Relaxed structures: Rh(111) on CaMoO4(112) (scheelite structure)

The metal film is strained to fit the substrate, and the learned potential PET-MAD placed it. DFT then relaxed the substrate's upper half and the film's two nearest planes, with the rest of the film rigid.

The substrate's slab alone (12 Ca, 12 Mo and 48 O atoms), relaxed in r2SCAN+rVV10:
72
Lattice="-7.3567 6.7442 0 -7.3567 -6.7442 0 0 0 28.4867" pbc="T T F"
O -9.052 -0.825 5.5
O -1.695 -0.825 5.5
O -8.756 -4.53 6.372
O -8.756 2.214 6.372
O -6.949 -2.342 6.59
O -6.949 4.402 6.59
O -5.829 -4.943 6.787
O -5.829 1.802 6.787
Mo -7.3 -3.962 7.171
Mo -9.242 -0.638 7.173
Mo -1.885 -0.638 7.173
Mo -7.3 2.782 7.171
Ca -13.003 -0.516 7.315
Ca -5.646 -0.516 7.315
Ca -10.944 2.626 7.288
Ca -3.587 2.626 7.288
O -10.76 0.334 7.366
O -3.403 0.334 7.366
O -9.671 -2.236 7.869
O -9.671 4.508 7.869
O -7.758 0.045 7.966
O -0.401 0.045 7.966
O -5.136 -2.64 8.541
O -5.136 4.104 8.541
O -7.631 -3.972 8.938
O -7.631 2.772 8.938
O -12.507 0.11 9.483
O -5.15 0.11 9.483
O -10.704 2.328 9.581
O -3.348 2.328 9.581
O -9.581 -0.264 10.025
O -2.224 -0.264 10.025
Ca -7.357 -6.019 10.274
Ca -9.196 -2.646 10.274
Mo -5.518 -2.646 10.274
Mo -11.035 0.726 10.274
Ca -7.357 0.726 10.274
Mo -3.678 0.726 10.274
Ca -9.196 4.098 10.274
Mo -5.518 4.098 10.274
O -6.956 -1.649 10.537
O -6.956 5.095 10.537
O -5.85 -4.245 10.974
O -5.85 2.499 10.974
O -11.401 -2.035 11.065
O -4.044 -2.035 11.065
O -8.921 -4.692 11.609
O -8.921 2.052 11.609
O -11.416 0.719 12.006
O -4.06 0.719 12.006
O -8.788 -1.963 12.582
O -8.788 4.781 12.582
O -14.236 0.318 12.686
O -6.88 0.318 12.686
O -5.787 -2.25 13.198
Ca -10.901 -1.404 13.233
Ca -3.544 -1.404 13.233
O -5.787 4.494 13.198
Ca -5.607 -4.542 13.264
Ca -5.607 2.202 13.264
Mo -9.25 -4.701 13.376
Mo -7.307 -1.28 13.383
Mo -9.25 2.043 13.376
Mo -7.307 5.464 13.383
O -10.72 3.024 13.76
O -3.363 3.024 13.76
O -9.604 0.424 13.956
O -2.247 0.424 13.956
O -7.795 -4.133 14.176
O -7.795 2.611 14.176
O -7.508 -1.093 15.053
O -7.508 5.651 15.053

The strained film alone (60 Rh atoms), relaxed in r2SCAN+rVV10:
60
Lattice="-7.3567 6.7442 0 -7.3567 -6.7442 0 0 0 28.4867" pbc="T T F"
Rh -7.951 -5.285 17.443
Rh -10.403 -3.936 17.443
Rh -5.499 -3.936 17.443
Rh -7.951 -2.587 17.443
Rh -3.047 -2.587 17.443
Rh -10.404 -1.238 17.443
Rh -5.499 -1.238 17.443
Rh -12.856 0.11 17.443
Rh -7.951 0.11 17.443
Rh -3.047 0.11 17.443
Rh -10.404 1.459 17.443
Rh -5.499 1.459 17.443
Rh -7.951 2.808 17.443
Rh -5.499 4.157 17.443
Rh -7.951 5.506 17.443
Rh -6.349 -5.285 19.555
Rh -8.801 -3.936 19.555
Rh -11.253 -2.587 19.555
Rh -6.349 -2.587 19.555
Rh -8.801 -1.238 19.555
Rh -3.897 -1.238 19.555
Rh -11.253 0.11 19.555
Rh -6.349 0.11 19.555
Rh -1.444 0.11 19.555
Rh -8.801 1.459 19.555
Rh -3.897 1.459 19.555
Rh -11.253 2.808 19.555
Rh -6.349 2.808 19.555
Rh -8.801 4.157 19.555
Rh -6.349 5.506 19.555
Rh -7.195 -3.936 21.651
Rh -9.648 -2.587 21.651
Rh -4.743 -2.587 21.651
Rh -12.1 -1.238 21.651
Rh -7.195 -1.238 21.651
Rh -2.291 -1.238 21.651
Rh -14.552 0.11 21.651
Rh -9.648 0.11 21.651
Rh -4.743 0.11 21.651
Rh -12.1 1.459 21.651
Rh -7.195 1.459 21.651
Rh -2.291 1.459 21.651
Rh -9.648 2.808 21.651
Rh -4.743 2.808 21.651
Rh -7.195 4.157 21.651
Rh -8.013 -5.285 23.838
Rh -5.56 -3.936 23.838
Rh -8.013 -2.587 23.838
Rh -3.108 -2.587 23.838
Rh -10.465 -1.238 23.838
Rh -5.56 -1.238 23.838
Rh -12.917 0.11 23.838
Rh -8.013 0.11 23.838
Rh -3.108 0.11 23.838
Rh -10.465 1.459 23.838
Rh -5.56 1.459 23.838
Rh -8.013 2.808 23.838
Rh -3.108 2.808 23.838
Rh -5.56 4.157 23.838
Rh -8.013 5.506 23.838
